Relaxed point defects in In2Ge2O7 (Fd-3m)

Each is one defect in a periodic cell, named by the atoms that it adds and removes. Nearby atoms may have rearranged, and its site needn't be the most stable one. Unless it was free, the lattice is the bulk crystal's, which may come from another functional.

Ge in place of one O atom (Ge17In16O55, charge +1, atomic moments summing to 0.8 μB), loosely relaxed in r2SCAN:
88
Lattice="0 9.7383 0 -9.7383 0 0 0 0 9.7383" pbc="T T T"
Ge -7.303 2.377 0.039
In -0.054 4.944 0.014
In -7.262 7.335 0.054
O -6.01 3.618 0.554
O -1.196 8.538 0.675
O -3.499 4.128 1.146
O -1.592 6.124 1.108
O -8.506 8.91 1.06
O -6.534 1.105 1.187
O -0.773 1.22 1.166
O -3.686 1.276 1.199
O -3.61 8.102 1.191
O -8.424 6.016 1.268
O -5.476 5.977 1.332
O -8.314 3.051 1.47
O -1.053 3.68 1.586
O -6.062 8.413 1.594
In -7.051 4.709 2.285
Ge -2.253 4.889 2.341
In -0.014 7.338 2.278
Ge -7.321 9.568 2.34
In -2.478 0.041 2.409
Ge -0.01 2.358 2.441
In -4.95 2.558 2.424
Ge -4.777 7.313 2.43
O -3.423 6.153 3.142
O -8.627 0.945 3.158
O -0.962 5.665 3.506
O -8.077 8.215 3.454
O -6.17 0.508 3.635
O -1.297 1.579 3.601
O -2.936 3.703 3.6
O -1.222 8.508 3.565
O -4.045 8.552 3.636
O -5.898 6.597 3.748
O -9.146 3.38 3.86
O -3.747 1.276 4.08
O -8.137 5.632 4.223
In -7.337 2.03 4.527
In -4.52 4.834 4.492
Ge -7.266 7.279 4.831
Ge -2.462 2.414 4.851
Ge -0.043 4.803 4.862
In -2.41 7.361 4.862
Ge -4.876 9.729 4.868
In -0.113 9.709 4.88
Ge -6.919 4.363 5.281
O -1.285 3.672 5.701
O -6.112 8.494 5.674
O -8.596 8.021 5.916
O -5.697 1.253 6.042
O -3.774 3.223 5.981
O -3.654 6.111 6.022
O -0.759 6.126 5.983
O -8.587 1.179 6.059
O -1.712 1.23 6.055
O -3.688 8.994 6.079
O -6.68 6.049 6.221
O -8.573 4.229 6.302
O -1.275 8.55 6.469
O -6.226 3.732 6.97
Ge -0.031 7.358 7.23
In -7.309 0.039 7.292
Ge -2.48 0.041 7.278
In -0.03 2.435 7.291
Ge -4.909 2.457 7.294
In -2.466 4.886 7.27
In -4.861 7.326 7.271
Ge -7.388 4.962 7.725
O -3.686 1.257 8.026
O -8.578 6.232 8.229
O -9.019 8.669 8.324
O -1.274 6.591 8.399
O -1.263 0.822 8.476
O -6.118 1.624 8.503
O -4.043 3.693 8.455
O -1.224 3.692 8.495
O -6.094 8.538 8.493
O -3.233 8.577 8.494
O -6.091 5.79 8.686
O -8.209 3.746 8.792
O -8.568 1.294 8.945
O -3.651 6.139 8.918
Ge -0.025 0.031 9.643
In -4.877 0.04 9.702
In -2.437 2.452 9.7
Ge -4.764 4.88 9.723
Ge -2.432 7.36 9.659
